Relaxed crystal structures

ScVSi4 (Amm2), relaxed in r2SCAN:
{"group": "Amm2", "cell": {"a": 3.575, "b": 3.543, "c": 13.97}, "sites": [["Sc", "2a", 0, 0, 0.105], ["V", "2b", 0.5, 0, 0.8959], ["Si", "2a", 0, 0, 0.7603], ["Si", "2a", 0, 0, 0.4332], ["Si", "2b", 0.5, 0, 0.2589], ["Si", "2b", 0.5, 0, 0.5421]]}

TiVSi4 (Amm2), relaxed in r2SCAN:
{"group": "Amm2", "cell": {"a": 3.555, "b": 3.459, "c": 13.149}, "sites": [["Ti", "2a", 0, 0, 0.104], ["V", "2b", 0.5, 0, 0.8956], ["Si", "2a", 0, 0, 0.7538], ["Si", "2a", 0, 0, 0.4379], ["Si", "2b", 0.5, 0, 0.2519], ["Si", "2b", 0.5, 0, 0.5578]]}

VSi2 (Cmcm), relaxed in r2SCAN:
{"group": "Cmcm", "cell": {"a": 3.381, "b": 12.925, "c": 3.536}, "sites": [["V", "4c", 0, 0.1071, 0.25], ["Si", "4c", 0, 0.4386, 0.25], ["Si", "4c", 0, 0.7533, 0.25]]}

TiVBe4 (F-43m), relaxed in r2SCAN:
{"group": "F-43m", "cell": {"a": 6.31}, "sites": [["Ti", "4a", 0, 0, 0], ["V", "4c", 0.25, 0.25, 0.25], ["Be", "16e", 0.6249, 0.6249, 0.6249]]}

VBeSi4 (I4/mcm), relaxed in r2SCAN:
{"group": "I4/mcm", "cell": {"a": 6.053, "c": 9.104}, "sites": [["V", "4a", 0, 0, 0.25], ["Be", "4c", 0, 0, 0], ["Si", "16l", 0.1503, 0.6503, 0.1491]]}

TiVSi4 (P6422), relaxed in r2SCAN:
{"group": "P6_422", "cell": {"a": 4.619, "c": 12.856}, "sites": [["Ti", "3c", 0.5, 0, 0], ["V", "3d", 0.5, 0, 0.5], ["Si", "6i", 0.1609, 0.3218, 0], ["Si", "6j", 0.1629, 0.3258, 0.5]]}

TiVSi4 (P4/mmm), relaxed in r2SCAN:
{"group": "P4/mmm", "cell": {"a": 3.142, "c": 8.087}, "sites": [["Ti", "1a", 0, 0, 0], ["V", "1d", 0.5, 0.5, 0.5], ["Si", "2g", 0, 0, 0.3446], ["Si", "2h", 0.5, 0.5, 0.1852]]}
